Relaxed structures from a DFT study of the reaction Si-O + HCl → Si-Cl + H-O of one molecule with one Si-O bond in amorphous Si2N2O

They can include metastable forms, forms that only their symmetry keeps from distorting, and reference structures, such as a clean host or a free molecule. Many lattices were held, and may come from another functional. Learned potentials proposed many of the starting structures, and made any amorphous part.

A cell of the film with the gas or its products, at a minimum along the reaction's path (1 Cl, 1 H, 44 N, 22 O and 44 Si atoms), relaxed in r2SCAN+rVV10:
112
Lattice="11.0211 -0.1372 0.0608 -0.1372 10.9211 0.0347 0.0607 0.0347 10.7902" pbc="T T T"
Si 1.76 1.814 0.338
N 10.385 7.406 0.252
Si 2.342 8.061 0.43
N 6.673 2.162 0.478
Si 9.258 6.195 0.756
Si 5.673 3.542 0.935
N 9.775 4.486 0.949
O 5.818 6.984 0.898
N 3.005 0.777 0.953
N 3.092 6.568 0.962
Si 6.299 0.603 1.183
O 9.941 9.919 1.241
O 1.227 2.944 1.351
Si 10.71 8.518 1.487
N 1.41 8.815 1.599
Si 0.035 3.909 1.843
O 7.606 0.14 2.048
N 4.561 2.791 2.068
N 8.294 6.801 2.138
N 6.085 4.748 2.216
Si 6.59 6.413 2.216
O 5.164 0.19 2.276
Si 3.918 1.242 2.342
O 0.932 5.211 2.262
Si 2.415 5.878 2.433
O 0.753 0.739 2.853
N 10.572 7.907 3.051
N 10.243 2.863 3.153
Si 4.816 4.063 3.178
O 3.466 4.92 3.182
Si 1.247 8.413 3.267
O 6.07 7.185 3.58
Si 7.61 0.096 3.69
N 2.08 6.995 3.719
Si 9.277 7.035 3.674
Si 10.601 1.299 3.876
N 3.447 0.922 3.978
O 7.728 3.323 4.024
O 9.403 5.439 3.993
Si 1.792 0.481 4.133
Si 9.237 3.837 4.123
N 9.258 0.223 4.271
N 1.536 9.681 4.347
N 6.359 1.07 4.419
N 7.289 9.461 4.489
O 5.232 3.585 4.671
Si 6.025 8.329 4.754
Si 4.865 0.269 4.911
Si 6.58 2.692 4.962
N 4.663 9.424 4.959
N 0.751 1.472 5.131
N 9.195 7.905 5.28
Si 8.779 9.63 5.311
Si 1.876 6.47 5.366
O 9.744 3.545 5.62
O 2.665 5.112 5.772
N 0.221 6.312 5.93
Si 1.643 9.316 5.99
N 5.522 7.404 6.239
N 2.514 7.842 6.205
Si 4.14 8.395 6.268
Si 10.375 7.574 6.535
N 4.928 0.698 6.612
N 6.953 2.771 6.629
Si 10.397 4.716 6.571
O 2.367 10.646 6.567
Si 0.867 2.155 6.699
N 0.154 9.241 6.709
O 8.869 10.117 6.889
N 0.659 3.889 7.053
Si 2.358 4.153 7.074
N 2.543 2.412 7.176
N 8.857 5.132 7.349
Si 5.915 1.736 7.553
Si 3.651 10.751 7.576
Si 7.515 4.056 7.663
Si 10.303 10.288 7.719
N 10.862 1.083 7.788
Si 5.903 6.759 7.829
N 4.101 9.158 7.803
N 6.115 5.067 7.905
O 7.385 7.375 8.126
O 3.316 4.774 8.243
N 10.12 7.243 8.217
N 4.884 2.693 8.544
Si 8.671 6.449 8.495
O 6.872 0.939 8.607
Si 3.276 2.129 8.698
Si 4.831 4.363 8.808
N 3.416 0.462 9.043
Si 3.482 8.259 9.091
N 7.994 3.333 9.181
N 4.656 6.966 9.158
Si 10.552 1.789 9.35
H 7.229 9.619 9.32
N 10.444 9.649 9.32
Si 0.015 8.136 9.409
O 10.552 3.4 9.5
N 1.75 7.915 9.548
Si 7.624 1.799 9.787
O 2.499 2.781 9.953
N 8.596 5.772 10.047
N 9.126 1.026 10.061
Si 9.224 4.162 10.128
N 0.509 1.09 10.433
Cl 7.551 9.079 10.444
N 5.044 4.627 10.513
N 3.652 9.083 10.613
Si 10.107 10.733 10.63
Si 3.817 10.76 10.61
O 5.583 0.016 10.683
Si 4.688 6.301 10.832

A cell of the film after the reaction (1 Cl, 1 H, 44 N, 22 O and 44 Si atoms), relaxed in r2SCAN+rVV10:
112
Lattice="11.0211 -0.1372 0.0608 -0.1372 10.9211 0.0347 0.0607 0.0347 10.7902" pbc="T T T"
Si 4.66 6.216 0.05
N 10.366 7.399 0.25
Cl 7.199 9.599 0.165
Si 1.762 1.83 0.37
N 6.76 2.064 0.412
Si 2.351 8.01 0.43
Si 9.264 6.166 0.76
Si 5.755 3.445 0.905
N 9.786 4.456 0.942
O 5.856 6.947 0.89
N 2.956 0.744 0.984
N 3.12 6.53 0.957
Si 6.529 0.389 1.084
O 9.989 9.929 1.238
O 1.237 2.956 1.376
Si 10.709 8.504 1.486
N 1.415 8.767 1.586
Si 0.03 3.901 1.861
N 4.659 2.688 2.037
O 5.26 0.035 2.074
O 7.739 0.432 2.215
N 6.109 4.7 2.197
Si 6.611 6.375 2.222
N 8.313 6.751 2.151
Si 4.048 1.124 2.277
O 0.918 5.218 2.256
Si 2.425 5.834 2.418
O 0.757 0.714 2.832
N 10.581 7.876 3.047
Si 4.829 3.994 3.125
O 3.454 4.818 3.115
N 10.253 2.846 3.17
Si 1.26 8.367 3.25
O 6.103 7.161 3.593
N 2.113 6.958 3.704
Si 9.291 7.004 3.681
Si 7.655 0.144 3.784
N 3.519 0.83 3.903
Si 10.633 1.28 3.886
O 7.726 3.302 4.036
O 9.419 5.409 4.017
Si 1.837 0.451 4.077
Si 9.238 3.807 4.14
N 1.544 9.649 4.31
N 9.307 0.224 4.37
N 6.34 1.052 4.462
N 7.321 9.466 4.507
O 5.215 3.565 4.645
Si 6.066 8.318 4.766
Si 4.874 0.231 4.931
Si 6.56 2.684 4.956
N 4.693 9.395 4.971
N 0.831 1.472 5.092
N 9.213 7.881 5.288
Si 8.811 9.609 5.338
Si 1.901 6.451 5.353
O 9.738 3.513 5.641
O 2.699 5.098 5.756
N 0.247 6.297 5.922
Si 1.653 9.289 5.95
N 2.538 7.824 6.185
N 5.564 7.405 6.274
Si 4.165 8.375 6.278
Si 10.398 7.552 6.537
O 2.381 10.634 6.48
N 4.905 0.678 6.631
N 6.939 2.769 6.625
Si 10.407 4.706 6.56
Si 0.903 2.144 6.662
N 0.181 9.22 6.707
O 8.887 10.074 6.924
N 0.677 3.879 7.027
Si 2.377 4.152 7.06
N 2.565 2.418 7.156
N 8.858 5.151 7.323
Si 5.895 1.742 7.53
Si 7.528 4.062 7.644
Si 3.595 10.736 7.558
Si 10.325 10.266 7.723
N 10.922 1.058 7.76
N 4.073 9.152 7.81
N 6.127 5.06 7.913
Si 5.928 6.763 7.871
O 3.332 4.761 8.241
N 10.143 7.221 8.217
O 7.39 7.394 8.242
N 4.868 2.659 8.547
Si 8.685 6.445 8.504
O 6.843 0.925 8.612
Si 3.244 2.126 8.692
Si 4.844 4.336 8.81
N 3.239 0.441 8.993
N 8.048 3.321 9.13
Si 3.486 8.231 9.095
N 4.665 6.949 9.178
Si 10.619 1.784 9.314
N 10.451 9.626 9.328
Si 0.023 8.114 9.416
O 10.601 3.396 9.48
H 5.798 0.332 9.608
N 1.758 7.874 9.553
Si 7.709 1.794 9.746
N 9.195 1.02 9.981
O 2.523 2.782 9.979
N 8.62 5.742 10.043
Si 9.266 4.143 10.11
N 0.546 1.09 10.425
O 5.329 0.278 10.487
N 5.084 4.576 10.513
N 3.644 9.076 10.617
Si 10.141 10.733 10.621
Si 3.601 10.751 10.569

A cell of the film with the gas or its products, at a minimum along the reaction's path (1 Cl, 1 H, 44 N, 22 O and 44 Si atoms), relaxed in r2SCAN+rVV10:
112
Lattice="11.0211 -0.1372 0.0608 -0.1372 10.9211 0.0347 0.0607 0.0347 10.7902" pbc="T T T"
N 10.387 7.39 0.247
Si 1.753 1.798 0.33
Si 2.34 8.045 0.425
N 6.668 2.145 0.481
Si 9.26 6.179 0.748
H 7.646 8.591 0.845
N 2.997 0.761 0.947
Si 5.664 3.521 0.93
N 9.768 4.475 0.949
O 5.81 6.962 0.902
N 3.087 6.552 0.957
Si 6.285 0.588 1.18
O 9.938 9.9 1.234
O 1.219 2.93 1.341
Si 10.717 8.503 1.48
N 1.412 8.801 1.597
Si 0.031 3.894 1.839
O 7.589 0.093 2.036
N 4.547 2.777 2.063
N 8.28 6.81 2.125
N 6.085 4.722 2.215
Si 6.577 6.383 2.22
O 5.154 0.18 2.279
Si 3.905 1.228 2.338
O 0.931 5.192 2.262
Si 2.413 5.864 2.429
O 0.749 0.726 2.85
N 10.569 7.892 3.043
N 10.235 2.847 3.145
Si 4.811 4.043 3.177
O 3.47 4.915 3.182
Si 1.244 8.399 3.265
O 6.061 7.165 3.578
Si 7.6 0.075 3.682
N 2.075 6.981 3.714
Si 9.275 7.027 3.672
Si 10.593 1.284 3.869
N 3.438 0.909 3.976
O 7.722 3.306 4.02
O 9.386 5.426 3.968
Si 1.784 0.468 4.132
Si 9.23 3.824 4.114
N 9.249 0.206 4.256
N 1.527 9.667 4.345
N 6.355 1.052 4.413
N 7.284 9.439 4.48
O 5.227 3.565 4.669
Si 6.017 8.311 4.754
Si 4.858 0.253 4.906
Si 6.577 2.673 4.961
N 4.656 9.407 4.955
N 0.739 1.457 5.129
N 9.193 7.892 5.275
Si 8.773 9.616 5.303
Si 1.868 6.454 5.36
O 9.743 3.538 5.607
O 2.655 5.093 5.763
N 0.212 6.296 5.919
Si 1.637 9.301 5.988
N 5.514 7.386 6.234
N 2.506 7.825 6.199
Si 4.131 8.377 6.263
Si 10.372 7.559 6.531
N 4.923 0.683 6.606
N 6.949 2.755 6.627
Si 10.391 4.702 6.568
O 2.362 10.632 6.561
Si 0.857 2.14 6.697
N 0.15 9.225 6.709
O 8.869 10.11 6.874
N 0.651 3.874 7.052
Si 2.351 4.137 7.069
N 2.534 2.396 7.17
N 8.853 5.112 7.349
Si 5.91 1.719 7.552
Si 3.648 10.734 7.571
Si 7.509 4.038 7.664
Si 10.293 10.275 7.714
N 10.852 1.07 7.786
Si 5.902 6.747 7.827
N 4.089 9.139 7.796
N 6.111 5.053 7.903
O 7.386 7.359 8.111
O 3.31 4.762 8.235
N 10.12 7.222 8.212
N 4.875 2.68 8.536
Si 8.667 6.434 8.489
O 6.861 0.929 8.607
Si 3.27 2.112 8.691
Si 4.824 4.349 8.802
N 3.411 0.446 9.037
Si 3.481 8.244 9.087
N 7.984 3.317 9.185
N 4.653 6.95 9.156
Si 10.544 1.775 9.348
N 10.439 9.632 9.314
Si 0.014 8.121 9.401
O 10.544 3.386 9.501
N 1.747 7.899 9.543
Si 7.616 1.776 9.783
O 2.492 2.765 9.945
N 8.591 5.759 10.043
N 9.122 1.013 10.062
Si 9.214 4.147 10.125
N 0.504 1.072 10.426
Cl 7.553 9.035 10.423
N 5.037 4.61 10.51
N 3.649 9.067 10.609
Si 3.812 10.745 10.604
Si 10.1 10.716 10.622
O 5.575 -0.002 10.685
Si 4.68 6.283 10.826

A cell of the film after the reaction (1 Cl, 1 H, 44 N, 22 O and 44 Si atoms), relaxed in r2SCAN+rVV10:
112
Lattice="11.0211 -0.1372 0.0608 -0.1372 10.9211 0.0347 0.0607 0.0347 10.7902" pbc="T T T"
Cl 7.115 9.565 0.086
N 10.323 7.393 0.238
Si 1.754 1.806 0.368
N 6.774 2.035 0.425
Si 2.327 8.01 0.418
Si 9.231 6.149 0.749
Si 6.314 0.343 0.873
Si 5.737 3.412 0.89
N 9.751 4.441 0.938
N 3.087 6.522 0.946
O 5.822 6.924 0.89
N 2.905 0.698 0.998
O 9.902 9.927 1.223
O 1.201 2.933 1.363
Si 10.665 8.491 1.474
N 1.366 8.762 1.567
Si 0 3.883 1.846
H 8.411 10.73 1.88
N 4.623 2.665 2.014
O 5.283 0.04 2.121
N 8.282 6.737 2.142
O 7.732 0.256 2.18
N 6.087 4.671 2.187
O 0.885 5.199 2.244
Si 6.58 6.346 2.215
Si 4.018 1.095 2.263
Si 2.393 5.819 2.399
O 0.713 0.692 2.834
N 10.536 7.88 3.037
Si 4.795 3.97 3.101
O 3.425 4.805 3.095
N 10.218 2.825 3.158
Si 1.224 8.355 3.234
O 6.085 7.137 3.591
N 2.072 6.942 3.684
Si 9.26 6.983 3.67
Si 7.599 0.109 3.844
N 3.49 0.812 3.894
Si 10.611 1.275 3.893
O 7.698 3.282 4.026
O 9.393 5.391 4.003
Si 1.809 0.431 4.069
Si 9.209 3.79 4.132
N 9.27 0.199 4.342
N 1.512 9.631 4.296
N 6.306 1.048 4.43
N 7.289 9.438 4.53
O 5.175 3.546 4.624
Si 6.027 8.282 4.77
Si 4.833 0.21 4.929
Si 6.524 2.684 4.955
N 4.665 9.37 4.961
N 0.803 1.453 5.093
Si 1.875 6.43 5.336
N 9.191 7.854 5.283
Si 8.793 9.572 5.342
O 9.721 3.494 5.627
O 2.673 5.078 5.741
N 0.222 6.274 5.909
Si 1.637 9.271 5.936
N 2.511 7.801 6.165
N 5.532 7.378 6.27
Si 4.134 8.353 6.275
O 2.38 10.612 6.449
Si 10.383 7.53 6.531
N 4.895 0.652 6.622
N 6.903 2.76 6.611
Si 10.385 4.684 6.555
Si 0.888 2.128 6.664
N 0.165 9.202 6.696
O 8.878 10.06 6.912
N 0.658 3.862 7.023
N 2.548 2.402 7.148
Si 2.362 4.134 7.052
N 8.837 5.126 7.316
Si 5.9 1.689 7.548
Si 7.504 4.033 7.641
Si 3.578 10.719 7.557
Si 10.316 10.252 7.712
N 10.899 1.045 7.758
N 4.041 9.128 7.799
N 6.109 5.038 7.913
Si 5.902 6.738 7.87
O 3.321 4.741 8.228
N 10.12 7.201 8.208
O 7.368 7.373 8.223
O 6.925 0.913 8.537
N 4.856 2.624 8.54
Si 8.66 6.423 8.49
Si 3.23 2.093 8.687
Si 4.829 4.297 8.802
N 3.157 0.412 8.97
N 8.026 3.299 9.133
Si 3.472 8.221 9.096
N 4.645 6.933 9.174
Si 10.599 1.777 9.314
N 10.442 9.601 9.316
Si 0.007 8.087 9.404
O 10.581 3.387 9.482
N 1.734 7.852 9.546
Si 7.678 1.751 9.718
N 9.185 1.006 9.997
O 2.521 2.76 9.981
N 8.593 5.727 10.032
Si 9.232 4.123 10.104
N 0.538 1.072 10.413
O 5.245 0.351 10.464
N 5.062 4.552 10.505
Si 3.604 10.757 10.541
N 3.618 9.069 10.609
Si 10.145 10.721 10.583
Si 4.691 6.228 10.83

A cell of the film after the reaction (1 Cl, 1 H, 44 N, 22 O and 44 Si atoms), relaxed in r2SCAN+rVV10:
112
Lattice="11.2643 -0.0167 0.0338 -0.0167 10.9049 0.0564 0.0338 0.0564 10.6655" pbc="T T T"
N 1.068 2.761 0.118
Si 5.974 7.434 0.125
N 2.291 8.046 0.31
Si 8.724 6.012 0.438
Si 0.843 8.968 0.353
Si 0.441 1.174 0.521
O 1.702 5.357 0.566
N 7.01 6.229 0.801
N 6.358 10.755 0.825
N 3.539 3.27 1.024
Si 4.867 9.846 1.012
Si 1.904 3.837 1.124
N 1.19 10.552 1.064
Si 6.544 4.652 1.201
O 5.2 8.259 1.317
Si 1.817 6.789 1.354
N 0.292 7.682 1.639
O 5.864 2.256 1.746
O 10.767 1.518 1.825
O 7.758 3.884 1.931
N 9.521 5.811 1.948
Si 6.744 0.886 2.087
N 3.91 10.627 2.147
O 8.352 1.005 2.223
O 5.194 4.798 2.196
Si 4.585 3.046 2.311
Cl 7.86 8.853 2.277
Si 2.241 10.427 2.486
O 1.408 3.897 2.698
N 2.88 6.465 2.704
Si 9.825 0.702 2.85
Si 10.489 6.929 2.855
O 10.364 10.072 2.871
Si 8.771 4.62 2.95
Si 4.406 5.952 3.305
O 2.123 8.989 3.3
N 6.027 0.495 3.516
N 10.036 3.72 3.54
O 2.348 0.636 3.605
Si 4.144 0.607 3.658
N 4.177 2.428 3.787
Si 0.35 4.389 3.85
H 10.476 9.761 3.793
Si 2.95 7.75 3.913
N 4.685 7.487 4.041
O 9.387 7.454 4.006
O 7.72 5.099 4.103
N 0.21 6.12 4.082
Si 8.275 8.649 4.239
N 9.905 1.106 4.523
N 4.843 4.944 4.583
Si 10.127 2.723 4.92
N 6.773 9.065 5.016
Si 4.658 3.337 5.127
Si 6.231 10.724 5.076
Si 6.484 5.03 5.153
N 0.384 3.457 5.345
N 9.261 9.541 5.267
N 4.458 10.764 5.256
N 2.325 7.301 5.444
Si 5.635 7.899 5.435
Si 0.7 6.819 5.652
Si 9.137 0.229 5.837
N 6.279 3.395 5.776
N 7.423 0.717 6.036
N 6.66 6.563 5.951
N 9.013 2.884 6.147
O 3.612 3.147 6.323
Si 7.414 2.381 6.548
N 4.5 8.468 6.628
Si 3.679 10.07 6.588
O 0.833 5.611 6.741
N 0.042 8.114 6.652
Si 9.789 8.881 6.757
O 2.041 9.952 6.809
Si 0.608 4.027 6.944
Si 3.283 7.26 6.889
O 8.881 5.374 7.122
N 3.837 5.722 7.306
Si 7.696 6.493 7.337
N 10.008 10.565 7.329
Si 9.154 3.809 7.561
Si 3.286 4.05 7.632
O 4.095 0.221 7.688
N 8.581 7.984 7.699
Si 1.184 8.892 7.796
N 1.775 3.382 8.024
N 7.728 3.055 8.199
N 10.679 3.629 8.189
N 2.491 7.905 8.294
N 6.654 5.691 8.495
Si 4.913 5.696 8.676
O 6.434 0.143 8.838
N 4.282 4.096 8.971
Si 10.379 10.661 9.01
Si 4.809 0.193 9.099
Si 0.548 2.776 9.14
Si 7.254 4.257 9.297
N 0.318 9.382 9.287
Si 8.582 8.398 9.387
N 11.116 1.171 9.577
Si 3.45 8.199 9.716
N 4.656 6.944 9.825
N 8.945 10.076 9.8
O 4.467 1.567 9.87
N 6.998 8.57 9.954
O 8.652 4.754 10.084
N 4.226 9.757 10.055
Si 7.233 10.288 10.09
Si 4.597 3.11 10.271
O 9.394 7.285 10.256
N 6.157 3.823 10.514

A cell of the film with the gas or its products, at a minimum along the reaction's path (1 Cl, 1 H, 44 N, 22 O and 44 Si atoms), relaxed in r2SCAN+rVV10:
112
Lattice="10.8818 0.0427 0.0285 0.0427 10.5321 -0.1121 0.0285 -0.1121 10.9284" pbc="T T T"
Si 9.491 8.633 -0.055
Si 2.831 0.166 0.111
Si 0.744 2.478 0.293
N 9.222 5.293 0.28
Si 7.057 0.091 0.589
Si 8.857 3.589 0.585
Si 2.252 5.06 0.647
H 9.677 1.105 0.714
Si 5.167 6.089 0.753
N 6.831 6.478 1.291
N 4.659 7.667 1.326
N 3.865 5.077 1.368
O 7.192 1.41 1.508
N 9.351 7.901 1.544
O 6.669 9.445 1.456
N 3.501 10.521 1.546
Si 8.53 6.307 1.554
N 1.83 7.982 1.617
Cl 10.027 0.29 1.666
Si 3.398 8.736 1.801
N 0.888 2.617 1.908
O 1.249 5.424 1.878
Si 6.227 7.962 1.929
N 8.954 3.042 2.287
Si 1.406 6.781 2.751
Si 7.702 2.011 2.928
Si 10.58 2.896 3.024
Si 3.752 5.251 3.123
O 8.731 5.74 3.109
Si 10.039 8.39 3.142
O 0.277 9.511 3.321
Si 3.4 0.251 3.379
N 3.672 9.113 3.487
N 6.571 7.987 3.582
N 5.32 5.42 3.743
N 2.806 6.588 3.691
N 10.882 7.03 3.736
N 7.241 0.524 3.924
O 1.974 0.764 3.898
N 2.906 3.994 3.861
N 6.709 2.901 4.042
O 10.407 1.617 4.116
N 10.849 4.239 4.125
O 8.915 8.89 4.186
Si 7.384 9.383 4.195
Si 0.501 0.303 4.344
N 4.37 1.345 4.324
Si 9.926 5.676 4.256
Si 3.398 7.886 4.603
Si 6.05 1.46 4.733
Si 6.014 6.738 4.669
Si 6.037 4.277 4.806
Si 3.526 2.787 4.893
Si 1.481 4.241 4.904
N 6.886 5.554 5.61
N 4.765 7.43 5.558
N 2.033 2.849 5.745
O 6.724 9.341 5.659
N 4.856 3.478 5.865
N 0.518 10.368 5.888
O 1.258 5.485 6.001
N 9.511 5.851 6.016
N 2.627 8.439 6.009
O 9.211 1.281 6.485
O 7.98 3.504 6.52
N 6.327 1.324 6.602
Si 8.102 5.14 6.732
Si 1.275 9.068 6.736
Si 0.058 6.168 6.909
Si 4.073 8.184 6.898
Si 6.325 10.095 6.997
Si 7.951 2.037 7.119
O 0.299 7.785 7.069
Si 10.631 0.897 7.184
Si 5.045 2.556 7.294
Si 2.095 2.739 7.404
N 4.708 9.731 7.406
N 3.537 1.766 7.605
O 0.649 2.078 7.788
O 6.543 7.169 7.913
N 7.587 9.621 8.039
O 2.247 4.207 8.101
N 1.951 9.872 8.155
Si 3.455 0.174 8.301
O 3.94 7.274 8.257
N 8.01 5.104 8.517
N 10.235 0.013 8.599
N 10.767 5.552 8.591
N 5.823 3.15 8.688
N 8.041 1.655 8.762
Si 7.398 8.187 8.938
Si 8.615 0.071 9.041
Si 5.326 7.058 9.048
Si 1.367 4.929 9.287
Si 0.746 10.114 9.417
Si 6.653 4.507 9.459
Si 9.266 5.793 9.518
N 8.762 7.453 9.698
O 3.837 0.51 9.842
Si 6.746 2.128 9.764
O 6.022 8.303 9.897
N 5.447 5.642 9.978
N 2.026 6.194 10.315
N 0.272 8.661 10.287
O 6.198 0.726 10.359
N 8.474 9.912 10.501
N 1.339 0.781 10.613
N 1.557 3.763 10.552
O 2.843 8.926 10.561
O 10.016 2.541 10.73
N 7.291 3.441 10.729
Si 1.655 7.794 10.843

A cell of the film with the gas or its products, at a minimum along the reaction's path (1 Cl, 1 H, 44 N, 22 O and 44 Si atoms), relaxed in r2SCAN+rVV10:
112
Lattice="10.8818 0.0427 0.0285 0.0427 10.5321 -0.1121 0.0285 -0.1121 10.9284" pbc="T T T"
Si 2.873 0.142 0.091
Si 0.718 2.415 0.291
N 9.253 5.284 0.273
Si 8.912 3.593 0.589
Si 2.295 5.032 0.648
Si 7.331 0.116 0.719
Si 5.209 6.097 0.755
H 6.468 2.368 1.172
N 6.876 6.491 1.279
N 4.707 7.669 1.334
N 3.917 5.066 1.369
Si 8.572 6.314 1.541
N 9.41 7.894 1.488
O 6.694 9.48 1.454
N 3.523 10.512 1.535
N 1.896 7.96 1.593
O 6.722 1.596 1.731
Si 3.446 8.734 1.805
Cl 9.138 0.417 1.893
N 0.838 2.503 1.91
O 1.297 5.406 1.884
Si 6.28 7.984 1.917
N 8.912 3.124 2.298
Si 1.458 6.78 2.738
Si 7.768 1.999 3.033
Si 10.565 2.917 3.016
Si 3.8 5.243 3.124
O 8.778 5.8 3.112
Si 10.084 8.439 3.059
O 0.265 9.628 3.094
Si 3.422 0.258 3.365
N 3.701 9.121 3.489
N 6.618 7.977 3.575
N 2.858 6.584 3.679
N 0.057 7.05 3.686
N 5.37 5.393 3.752
O 2 0.779 3.882
N 2.936 3.991 3.85
N 7.221 0.503 3.967
O 10.396 1.634 4.108
N 10.876 4.27 4.1
O 8.973 8.9 4.144
N 6.789 2.888 4.159
Si 7.431 9.365 4.207
Si 0.51 0.31 4.255
N 4.389 1.36 4.315
Si 9.974 5.73 4.252
Si 3.448 7.879 4.594
Si 6.066 6.725 4.665
Si 6.053 1.451 4.766
Si 6.071 4.268 4.847
Si 3.548 2.792 4.893
Si 1.506 4.239 4.89
N 4.813 7.417 5.546
N 6.924 5.545 5.631
N 2.052 2.845 5.729
O 6.793 9.286 5.678
N 0.542 10.314 5.801
N 4.868 3.476 5.89
O 1.296 5.477 5.995
N 9.552 5.863 6.019
N 2.67 8.405 6.002
O 9.221 1.198 6.426
O 8.082 3.486 6.519
N 6.348 1.303 6.615
Si 8.152 5.123 6.735
Si 1.315 9.048 6.703
Si 0.102 6.154 6.917
Si 4.114 8.154 6.892
Si 6.357 10.066 6.989
Si 10.657 0.836 7.111
Si 8.003 2.007 7.076
O 0.353 7.766 7.082
Si 5.066 2.531 7.303
Si 2.104 2.7 7.385
N 4.742 9.707 7.392
N 3.556 1.741 7.596
O 0.655 2.027 7.728
O 6.607 7.164 7.925
N 7.6 9.621 8.043
O 2.257 4.15 8.111
N 1.991 9.865 8.122
O 3.996 7.242 8.25
Si 3.497 0.151 8.294
N 10.328 10.481 8.42
N 8.034 5.049 8.526
N 10.803 5.509 8.588
N 8.14 1.641 8.719
N 5.867 3.102 8.698
Si 8.678 0.035 9.005
Si 5.385 7.04 9.043
Si 7.445 8.198 8.97
Si 1.392 4.875 9.303
Si 0.782 10.086 9.385
Si 6.671 4.478 9.468
Si 9.299 5.743 9.503
N 8.819 7.396 9.648
Si 6.861 2.097 9.712
O 3.913 0.491 9.838
O 6.061 8.274 9.915
N 5.482 5.62 9.98
N 2.07 6.153 10.307
N 0.341 8.63 10.269
N 8.561 9.806 10.422
O 6.44 0.74 10.472
O 2.9 8.907 10.523
N 1.357 0.736 10.606
N 1.58 3.719 10.585
O 10.034 2.56 10.705
N 7.313 3.394 10.756
Si 1.726 7.766 10.821
Si 9.594 8.444 10.795

A cell of the film after the reaction (1 Cl, 1 H, 44 N, 22 O and 44 Si atoms), relaxed in r2SCAN+rVV10:
112
Lattice="10.8818 0.0427 0.0285 0.0427 10.5321 -0.1121 0.0285 -0.1121 10.9284" pbc="T T T"
Si 2.874 0.142 0.094
Si 0.719 2.416 0.29
N 9.252 5.277 0.276
Si 8.912 3.587 0.588
Si 2.294 5.034 0.65
Si 7.328 0.108 0.711
Si 5.208 6.097 0.754
H 6.47 2.366 1.161
N 6.876 6.489 1.281
N 4.706 7.669 1.336
N 3.916 5.068 1.369
Si 8.571 6.308 1.542
N 9.41 7.887 1.49
O 6.693 9.482 1.462
N 3.523 10.511 1.539
N 1.896 7.959 1.596
O 6.72 1.596 1.726
Cl 9.152 0.408 1.842
Si 3.445 8.733 1.808
N 0.836 2.504 1.91
O 1.296 5.405 1.886
Si 6.28 7.982 1.916
N 8.912 3.116 2.297
Si 1.456 6.779 2.741
Si 7.757 2.012 3.029
Si 10.563 2.912 3.018
Si 3.799 5.244 3.124
O 8.777 5.792 3.113
Si 10.083 8.437 3.059
O 0.263 9.626 3.093
Si 3.421 0.257 3.369
N 3.699 9.12 3.493
N 6.621 7.978 3.574
N 2.855 6.583 3.683
N 0.054 7.047 3.688
N 2.936 3.99 3.85
N 5.368 5.398 3.752
O 1.998 0.777 3.887
N 7.233 0.513 3.958
O 10.393 1.628 4.104
N 10.874 4.266 4.101
O 8.972 8.905 4.142
N 6.78 2.895 4.156
Si 7.431 9.372 4.196
Si 0.508 0.306 4.257
N 4.39 1.357 4.318
Si 9.972 5.727 4.254
Si 3.446 7.878 4.598
Si 6.066 6.729 4.665
Si 6.056 1.453 4.764
Si 3.549 2.791 4.894
Si 1.506 4.237 4.89
Si 6.066 4.273 4.85
N 4.814 7.419 5.548
N 6.921 5.55 5.633
N 2.052 2.844 5.73
O 6.773 9.303 5.658
N 0.541 10.313 5.805
N 4.865 3.479 5.892
O 1.294 5.475 5.994
N 9.551 5.862 6.02
N 2.67 8.403 6.008
O 9.228 1.208 6.43
O 8.075 3.489 6.515
N 6.349 1.307 6.612
Si 8.148 5.126 6.737
Si 1.314 9.047 6.708
Si 0.101 6.151 6.919
Si 4.117 8.155 6.895
Si 6.355 10.068 6.982
Si 10.661 0.839 7.115
Si 8.004 2.012 7.076
O 0.353 7.764 7.086
Si 5.067 2.533 7.303
Si 2.107 2.702 7.386
N 4.742 9.709 7.393
N 3.558 1.742 7.597
O 0.66 2.028 7.733
O 6.628 7.18 7.94
N 7.605 9.625 8.022
O 2.263 4.153 8.112
N 1.99 9.866 8.125
Si 3.497 0.152 8.295
O 4.009 7.243 8.253
N 10.286 -0.046 8.538
N 8.034 5.041 8.526
N 10.804 5.501 8.587
N 8.14 1.644 8.719
N 5.865 3.103 8.7
Si 8.674 0.035 8.993
Si 5.402 7.049 9.044
Si 7.461 8.226 8.999
Si 1.394 4.875 9.303
Si 0.783 10.088 9.389
Si 6.67 4.478 9.469
Si 9.3 5.733 9.502
N 8.828 7.382 9.65
Si 6.858 2.097 9.71
O 3.912 0.492 9.84
O 6.062 8.285 9.925
N 5.487 5.625 9.981
N 2.067 6.154 10.309
N 0.341 8.635 10.275
N 8.521 9.759 10.392
O 6.438 0.738 10.468
O 2.899 8.908 10.526
N 1.36 0.738 10.608
N 1.583 3.72 10.586
O 10.035 2.558 10.703
N 7.311 3.391 10.758
Si 1.727 7.768 10.824
Si 9.597 8.429 10.796
